Relaxed crystal structures

Mg5Au2 (Ibam), relaxed in r2SCAN:
{"group": "Ibam", "cell": {"a": 6.917, "b": 13.287, "c": 5.922}, "sites": [["Mg", "4a", 0, 0, 0.25], ["Mg", "8g", 0, 0.2337, 0.25], ["Mg", "8j", 0.1535, 0.4168, 0], ["Au", "8j", 0.2358, 0.623, 0]]}

TmMgAu (P-62m), relaxed in r2SCAN:
{"group": "P-62m", "cell": {"a": 7.456, "c": 4.07}, "sites": [["Tm", "3f", 0.4113, 0, 0], ["Mg", "3g", 0.7533, 0, 0.5], ["Au", "1a", 0, 0, 0], ["Au", "2d", "1/3", "2/3", 0.5]]}

LaMg3Ag2 (P6/mmm), relaxed in r2SCAN:
{"group": "P6/mmm", "cell": {"a": 10.231, "c": 4.62}, "sites": [["La", "1a", 0, 0, 0], ["La", "2d", "1/3", "2/3", 0.5], ["Mg", "3f", 0.5, 0, 0], ["Mg", "6k", 0.2997, 0, 0.5], ["Ag", "6l", 0.1876, 0.3752, 0]]}

LaMg3Ag2 (P6/mmm), relaxed in r2SCAN:
{"group": "P6/mmm", "cell": {"a": 5.919, "c": 4.578}, "sites": [["La", "1a", 0, 0, 0], ["Ag", "2c", "1/3", "2/3", 0], ["Mg", "3g", 0.5, 0, 0.5]]}

BaMg2GaSi (I4mm), relaxed in r2SCAN:
{"group": "I4mm", "cell": {"a": 4.644, "c": 11.496}, "sites": [["Ba", "2a", 0, 0, 0], ["Mg", "4b", 0, 0.5, 0.2453], ["Ga", "2a", 0, 0, 0.3877], ["Si", "2a", 0, 0, 0.6071]]}

Mg4Cu (I4/m), relaxed in r2SCAN:
{"group": "I4/m", "cell": {"a": 7.815, "c": 3.184}, "sites": [["Mg", "8h", 0.229, 0.4219, 0], ["Cu", "2a", 0, 0, 0]]}

Mg4Cu (C2/m), relaxed in r2SCAN:
{"group": "C2/m", "cell": {"a": 8.865, "b": 5.119, "c": 8.933, "beta": 96.34}, "sites": [["Cu", "4g", 0, 0.2622, 0], ["Mg", "4i", 0.2324, 0, 0.904], ["Mg", "4i", 0.13, 0, 0.2327], ["Mg", "4i", 0.4707, 0, 0.2864], ["Mg", "4i", 0.8245, 0, 0.434]]}

CaMg3Ag2 (P6/mmm), relaxed in r2SCAN:
{"group": "P6/mmm", "cell": {"a": 5.931, "c": 4.506}, "sites": [["Ca", "1a", 0, 0, 0], ["Ag", "2c", "1/3", "2/3", 0], ["Mg", "3g", 0.5, 0, 0.5]]}

Mg4Cu (I4/m), relaxed in OFR2:
{"group": "I4/m", "cell": {"a": 7.759, "c": 3.153}, "sites": [["Mg", "8h", 0.2286, 0.4217, 0], ["Cu", "2a", 0, 0, 0]]}

Mg4Cu (C2/m), relaxed in OFR2:
{"group": "C2/m", "cell": {"a": 8.843, "b": 5.055, "c": 8.931, "beta": 97.49}, "sites": [["Cu", "4g", 0, 0.2598, 0], ["Mg", "4i", 0.2316, 0, 0.9047], ["Mg", "4i", 0.1329, 0, 0.2347], ["Mg", "4i", 0.4727, 0, 0.2813], ["Mg", "4i", 0.8257, 0, 0.4324]]}
